Relaxed structures: Pm-3m Cu3Au(100) on I41/amd Mo2N(001)

5 cells of Cu3Au(100) on 4 of Mo2N(001), with [02-1] along [100]; the film is strained by +2.1% and +2.1% in the plane and −2.9% along its normal. The learned potential PET-MAD placed the film on the substrate, for up to three pairs of terminations. DFT then relaxed up to 6 Å on each side of the interface, with the rest of the substrate held and the rest of the film rigid, and the same atoms of each slab alone.

The interface (20 Au, 60 Cu, 48 Mo and 24 N atoms), relaxed in r2SCAN+rVV10:
152
Lattice="8.5105 0 0 0 8.5105 0 0 0 38.4" pbc="T T F"
N 4.229 2.052 6.802
N 8.484 2.052 6.802
N 4.229 6.308 6.802
N 8.484 6.308 6.802
Mo 2.103 2.256 7.097
Mo 6.358 2.256 7.097
Mo 4.241 4.224 7.144
Mo 8.496 4.224 7.144
Mo 2.103 6.511 7.097
Mo 6.358 6.511 7.097
Mo 4.241 8.479 7.144
Mo 8.496 8.479 7.144
Mo 2.104 0.007 8.854
Mo 6.359 0.007 8.854
Mo 2.104 4.263 8.854
Mo 6.359 4.263 8.854
Mo 4.226 2.08 8.971
Mo 8.481 2.08 8.971
Mo 4.226 6.335 8.971
Mo 8.481 6.335 8.971
N 2.089 2.107 9.094
N 6.344 2.107 9.094
N 2.089 6.362 9.094
N 6.344 6.362 9.094
Mo 4.221 0.022 10.898
Mo 8.477 0.022 10.898
Mo 4.221 4.277 10.898
Mo 8.477 4.277 10.898
N 2.077 0.001 10.979
N 6.332 0.001 10.979
N 2.077 4.256 10.979
N 6.332 4.256 10.979
Mo 2.145 2.131 11.164
Mo 6.4 2.131 11.164
Mo 2.145 6.386 11.164
Mo 6.4 6.386 11.164
Mo 4.258 2.123 12.814
Mo 8.5 2.124 12.784
Mo 0.004 6.378 12.803
Mo 4.249 6.381 12.801
N 0.002 4.249 12.979
N 4.255 4.253 12.992
N 0.002 8.506 12.997
N 4.256 8.506 12.983
Mo 6.38 4.248 13.066
Mo 2.133 4.253 13.068
Mo 2.124 8.501 13.068
Mo 6.388 8.506 13.071
N 8.507 2.112 14.836
Mo 2.128 2.135 14.939
N 4.253 2.127 14.89
Mo 6.384 2.108 14.917
Mo 2.123 6.369 14.939
N 4.248 6.378 14.865
Mo 6.386 6.387 14.924
N 8.506 6.378 14.875
Mo 8.507 0.002 15.124
Mo 0.02 4.242 15.09
Mo 4.248 4.264 15.118
Mo 4.266 8.507 15.104
Mo 6.365 0.014 16.882
Mo 4.232 2.126 16.929
Mo 0.038 2.172 16.882
Mo 6.398 4.213 16.867
Mo 2.133 4.268 16.899
Mo 8.506 6.344 16.912
Mo 4.3 6.407 16.907
Mo 2.143 8.488 16.891
N 2.137 2.124 17.013
N 6.379 2.111 17.005
N 2.131 6.375 17.022
N 6.395 6.375 16.999
Cu 0.046 8.385 18.518
Cu 4.403 4.219 18.671
Cu 3.984 0.211 18.802
Cu 8.335 4.326 18.754
Cu 6.199 5.922 18.964
Cu 1.445 1.719 19.09
Cu 7.051 2.166 19.051
Cu 2.873 6.42 19.074
Cu 2.133 4.048 19.423
Cu 6.326 8.325 19.401
Au 6.348 4.043 20.731
Cu 2.141 8.298 20.689
Au 3.195 2.241 20.839
Au 1.125 5.837 20.874
Au 4.616 7.304 20.909
Au 8.167 0.672 20.962
Cu 5.598 1.474 21.036
Cu 0.398 3.174 20.954
Cu 3.797 4.867 21.039
Cu 7.215 6.619 21.074
Cu 3.836 0.572 22.71
Cu 1.372 1.473 22.7
Cu 7.25 2.384 22.723
Cu 4.717 3.185 22.725
Cu 2.096 3.998 22.665
Cu 8.064 4.859 22.711
Cu 5.522 5.681 22.735
Cu 2.91 6.603 22.716
Cu 0.462 7.481 22.746
Cu 6.373 8.284 22.729
Au 8.091 0.624 24.544
Cu 5.538 1.475 24.544
Au 2.985 2.326 24.544
Cu 0.432 3.177 24.544
Au 6.389 4.028 24.544
Cu 3.836 4.879 24.544
Au 1.283 5.73 24.544
Cu 7.24 6.581 24.544
Au 4.687 7.432 24.544
Cu 2.134 8.283 24.544
Cu 3.836 0.624 26.352
Cu 1.283 1.475 26.352
Cu 7.24 2.326 26.352
Cu 4.687 3.177 26.352
Cu 2.134 4.028 26.352
Cu 8.091 4.879 26.352
Cu 5.538 5.73 26.352
Cu 2.985 6.581 26.352
Cu 0.432 7.432 26.352
Cu 6.389 8.283 26.352
Au 8.092 0.623 28.137
Cu 5.539 1.474 28.15
Au 2.986 2.325 28.137
Cu 0.433 3.176 28.15
Au 6.39 4.027 28.137
Cu 3.837 4.879 28.15
Au 1.284 5.729 28.137
Cu 7.241 6.581 28.15
Au 4.688 7.431 28.137
Cu 2.135 8.283 28.15
Cu 3.843 0.624 29.949
Cu 1.284 1.473 29.949
Cu 7.247 2.326 29.949
Cu 4.688 3.175 29.949
Cu 2.141 4.029 29.949
Cu 8.092 4.878 29.949
Cu 5.545 5.731 29.949
Cu 2.986 6.58 29.949
Cu 0.439 7.433 29.949
Cu 6.39 8.282 29.949
Cu 5.542 1.473 31.609
Cu 0.436 3.175 31.609
Cu 3.84 4.878 31.609
Cu 7.244 6.58 31.609
Cu 2.138 8.282 31.609
Au 8.092 0.621 31.752
Au 2.985 2.323 31.752
Au 6.389 4.025 31.752
Au 1.283 5.727 31.752
Au 4.687 7.429 31.752

The strained slab of Pm-3m Cu3Au(100) alone (20 Au and 60 Cu atoms), relaxed in r2SCAN+rVV10:
80
Lattice="8.5105 0 0 0 8.5105 0 0 0 25.6" pbc="T T F"
Cu 3.912 0.55 6.479
Cu 1.359 1.401 6.479
Cu 7.316 2.252 6.479
Cu 4.763 3.103 6.479
Cu 2.21 3.954 6.479
Cu 8.167 4.805 6.479
Cu 5.614 5.656 6.479
Cu 3.061 6.507 6.479
Cu 0.507 7.358 6.479
Cu 6.465 8.209 6.479
Au 8.167 0.55 8.234
Cu 5.614 1.401 8.221
Au 3.061 2.252 8.234
Cu 0.507 3.103 8.221
Au 6.465 3.954 8.234
Cu 3.912 4.805 8.221
Au 1.359 5.656 8.234
Cu 7.316 6.508 8.221
Au 4.763 7.358 8.234
Cu 2.209 8.21 8.221
Cu 3.911 0.55 10.06
Cu 1.358 1.402 10.06
Cu 7.315 2.252 10.06
Cu 4.763 3.104 10.06
Cu 2.209 3.954 10.06
Cu 8.167 4.806 10.06
Cu 5.613 5.656 10.06
Cu 3.061 6.509 10.06
Cu 0.507 7.359 10.06
Cu 6.465 8.211 10.06
Au 8.167 0.551 11.871
Cu 5.614 1.402 11.871
Au 3.061 2.253 11.871
Cu 0.508 3.104 11.871
Au 6.465 3.955 11.871
Cu 3.912 4.806 11.871
Au 1.359 5.657 11.871
Cu 7.316 6.508 11.871
Au 4.763 7.359 11.871
Cu 2.21 8.21 11.871
Cu 3.912 0.551 13.68
Cu 1.359 1.402 13.68
Cu 7.316 2.253 13.68
Cu 4.763 3.104 13.68
Cu 2.21 3.955 13.68
Cu 8.167 4.806 13.68
Cu 5.614 5.657 13.68
Cu 3.061 6.508 13.68
Cu 0.508 7.359 13.68
Cu 6.465 8.21 13.68
Au 8.168 0.55 15.465
Cu 5.615 1.402 15.477
Au 3.061 2.253 15.465
Cu 0.509 3.104 15.477
Au 6.466 3.955 15.465
Cu 3.913 4.806 15.477
Au 1.359 5.657 15.465
Cu 7.317 6.508 15.477
Au 4.764 7.359 15.465
Cu 2.211 8.21 15.477
Cu 3.919 0.552 17.277
Cu 1.359 1.401 17.277
Cu 7.323 2.254 17.277
Cu 4.764 3.103 17.277
Cu 2.216 3.956 17.277
Cu 8.168 4.805 17.277
Cu 5.621 5.658 17.277
Cu 3.061 6.507 17.277
Cu 0.514 7.36 17.277
Cu 6.466 8.209 17.277
Cu 5.618 1.401 18.936
Cu 0.512 3.103 18.936
Cu 3.916 4.805 18.936
Cu 7.32 6.507 18.936
Cu 2.214 8.209 18.936
Au 8.168 0.548 19.079
Au 3.061 2.25 19.079
Au 6.465 3.952 19.079
Au 1.359 5.654 19.079
Au 4.763 7.356 19.079

The interface (20 Au, 60 Cu, 48 Mo and 24 N atoms), relaxed in r2SCAN+rVV10:
152
Lattice="8.5105 0 0 0 8.5105 0 0 0 38.4" pbc="T T F"
N 4.229 2.052 6.688
N 8.484 2.052 6.688
N 4.229 6.308 6.688
N 8.484 6.308 6.688
Mo 2.103 2.256 6.983
Mo 6.358 2.256 6.983
Mo 4.241 4.224 7.03
Mo 8.496 4.224 7.03
Mo 2.103 6.511 6.983
Mo 6.358 6.511 6.983
Mo 4.241 8.479 7.03
Mo 8.496 8.479 7.03
Mo 2.104 0.007 8.74
Mo 6.359 0.007 8.74
Mo 2.104 4.263 8.74
Mo 6.359 4.263 8.74
Mo 4.226 2.08 8.857
Mo 8.481 2.08 8.857
Mo 4.226 6.335 8.857
Mo 8.481 6.335 8.857
N 2.089 2.107 8.98
N 6.344 2.107 8.98
N 2.089 6.362 8.98
N 6.344 6.362 8.98
Mo 4.221 0.022 10.784
Mo 8.477 0.022 10.784
Mo 4.221 4.277 10.784
Mo 8.477 4.277 10.784
N 2.077 0.001 10.866
N 6.332 0.001 10.866
N 2.077 4.256 10.866
N 6.332 4.256 10.866
Mo 2.145 2.131 11.05
Mo 6.4 2.131 11.05
Mo 2.145 6.386 11.05
Mo 6.4 6.386 11.05
Mo 0.016 2.126 12.692
Mo 4.239 2.121 12.682
Mo 4.268 6.382 12.678
Mo 8.493 6.377 12.693
Mo 2.132 0.001 12.944
Mo 2.131 4.239 12.943
N 4.259 4.25 12.875
N 0.003 4.251 12.881
Mo 6.389 4.258 12.95
N 0.002 8.505 12.882
N 4.258 8.506 12.886
Mo 6.385 8.499 12.94
Mo 2.122 2.113 14.749
N 4.254 2.113 14.749
N 4.245 6.386 14.734
Mo 6.381 2.122 14.848
N 8.509 2.126 14.764
Mo 2.124 6.399 14.848
Mo 6.383 6.38 14.76
N 8.504 6.373 14.773
Mo 4.272 4.248 14.994
Mo 8.504 4.247 15.033
Mo 0.009 8.504 15.015
Mo 4.251 8.502 15.037
Mo 2.137 4.224 16.713
Mo 6.383 4.282 16.719
Mo 2.133 0.077 16.755
Mo 8.407 2.075 16.822
N 2.102 2.16 16.784
Mo 4.323 2.161 16.801
Mo 4.21 6.329 16.789
N 6.42 6.346 16.801
Mo 0.123 6.409 16.83
Mo 6.384 8.43 16.753
N 6.359 2.091 16.933
N 2.177 6.419 16.932
Cu 4.183 4.221 18.804
Au 8.444 8.479 18.906
Cu 5.89 0.809 19.31
Au 3.356 1.568 19.27
Au 6.785 3.429 19.287
Au 1.522 4.973 19.26
Cu 7.551 5.944 19.304
Au 4.986 6.836 19.303
Cu 2.443 7.579 19.301
Cu 0.773 2.478 19.364
Cu 1.577 0.752 21.019
Cu 7.588 1.608 21.016
Cu 5.017 2.548 21.014
Cu 2.531 3.354 21.016
Cu 5.819 5.061 21.032
Cu 3.302 5.848 21.007
Cu 0.733 6.792 21.003
Cu 6.78 7.649 21.019
Cu 8.411 4.218 21.125
Cu 4.156 8.463 21.119
Cu 5.873 0.805 22.834
Cu 0.766 2.497 22.825
Au 1.62 5.061 22.846
Cu 7.566 5.915 22.843
Au 5.025 6.755 22.844
Cu 2.458 7.599 22.837
Au 3.305 1.659 22.851
Au 6.709 3.343 22.851
Cu 4.166 4.206 22.861
Au 8.426 8.46 22.866
Cu 1.613 0.8 24.662
Cu 7.57 1.651 24.662
Cu 5.017 2.502 24.662
Cu 2.464 3.353 24.662
Cu 8.421 4.204 24.662
Cu 5.868 5.055 24.662
Cu 3.315 5.906 24.662
Cu 0.762 6.757 24.662
Cu 6.719 7.608 24.662
Cu 4.166 8.459 24.662
Cu 5.868 0.8 26.47
Au 3.315 1.651 26.47
Cu 0.762 2.502 26.47
Au 6.719 3.353 26.47
Cu 4.166 4.204 26.47
Au 1.613 5.055 26.47
Cu 7.57 5.906 26.47
Au 5.017 6.757 26.47
Cu 2.464 7.608 26.47
Au 8.421 8.459 26.47
Cu 1.613 0.798 28.267
Cu 7.564 1.647 28.267
Cu 5.017 2.501 28.267
Cu 2.458 3.349 28.267
Cu 8.421 4.203 28.267
Cu 5.862 5.051 28.267
Cu 3.315 5.905 28.267
Cu 0.756 6.753 28.267
Cu 6.719 7.607 28.267
Cu 4.16 8.455 28.267
Cu 5.869 0.799 30.082
Au 3.316 1.65 30.078
Cu 0.762 2.501 30.082
Au 6.72 3.352 30.078
Cu 4.167 4.203 30.082
Au 1.614 5.054 30.078
Cu 7.571 5.905 30.082
Au 5.018 6.756 30.078
Cu 2.465 7.607 30.082
Au 8.422 8.458 30.078
Cu 1.613 0.795 31.82
Cu 7.572 1.649 31.821
Cu 5.018 2.498 31.82
Cu 2.465 3.351 31.821
Cu 8.422 4.2 31.82
Cu 5.87 5.053 31.821
Cu 3.316 5.902 31.82
Cu 0.763 6.755 31.821
Cu 6.72 7.604 31.82
Cu 4.168 8.457 31.821

The strained slab of Pm-3m Cu3Au(100) alone (20 Au and 60 Cu atoms), relaxed in r2SCAN+rVV10:
80
Lattice="8.5105 0 0 0 8.5105 0 0 0 25.6" pbc="T T F"
Au 3.317 1.651 6.462
Au 6.721 3.354 6.462
Au 1.615 5.056 6.462
Au 5.019 6.758 6.462
Au 8.423 8.46 6.462
Cu 5.87 0.8 6.586
Cu 0.764 2.503 6.586
Cu 4.168 4.205 6.586
Cu 7.572 5.907 6.586
Cu 2.466 7.609 6.586
Cu 1.615 0.801 8.268
Cu 7.572 1.652 8.268
Cu 5.019 2.503 8.268
Cu 2.466 3.354 8.268
Cu 8.423 4.205 8.268
Cu 5.87 5.056 8.268
Cu 3.317 5.907 8.268
Cu 0.764 6.758 8.268
Cu 6.721 7.609 8.268
Cu 4.168 8.46 8.268
Cu 5.87 0.801 10.077
Au 3.317 1.652 10.113
Cu 0.764 2.503 10.077
Au 6.721 3.354 10.113
Cu 4.168 4.205 10.077
Au 1.615 5.056 10.113
Cu 7.572 5.907 10.077
Au 5.019 6.758 10.113
Cu 2.466 7.609 10.077
Au 8.423 8.46 10.113
Cu 1.615 0.801 11.92
Cu 7.572 1.652 11.92
Cu 5.019 2.503 11.92
Cu 2.466 3.354 11.92
Cu 8.423 4.205 11.92
Cu 5.87 5.056 11.92
Cu 3.317 5.908 11.92
Cu 0.764 6.759 11.92
Cu 6.721 7.61 11.92
Cu 4.168 8.461 11.92
Cu 5.87 0.801 13.728
Au 3.317 1.652 13.728
Cu 0.764 2.503 13.728
Au 6.721 3.354 13.728
Cu 4.168 4.205 13.728
Au 1.615 5.056 13.728
Cu 7.572 5.908 13.728
Au 5.019 6.759 13.728
Cu 2.466 7.61 13.728
Au 8.423 8.461 13.728
Cu 1.615 0.8 15.525
Cu 7.566 1.648 15.525
Cu 5.019 2.502 15.525
Cu 2.46 3.35 15.525
Cu 8.423 4.204 15.525
Cu 5.864 5.053 15.525
Cu 3.317 5.906 15.525
Cu 0.758 6.755 15.525
Cu 6.721 7.608 15.525
Cu 4.162 8.457 15.525
Cu 5.871 0.8 17.34
Au 3.318 1.651 17.336
Cu 0.764 2.502 17.34
Au 6.722 3.353 17.336
Cu 4.169 4.205 17.34
Au 1.616 5.055 17.336
Cu 7.573 5.907 17.34
Au 5.02 6.757 17.336
Cu 2.467 7.609 17.34
Au 8.424 8.46 17.336
Cu 1.615 0.797 19.078
Cu 7.574 1.65 19.079
Cu 5.02 2.499 19.078
Cu 2.467 3.352 19.079
Cu 8.424 4.201 19.078
Cu 5.872 5.054 19.079
Cu 3.317 5.903 19.078
Cu 0.765 6.756 19.079
Cu 6.722 7.605 19.078
Cu 4.17 8.459 19.079
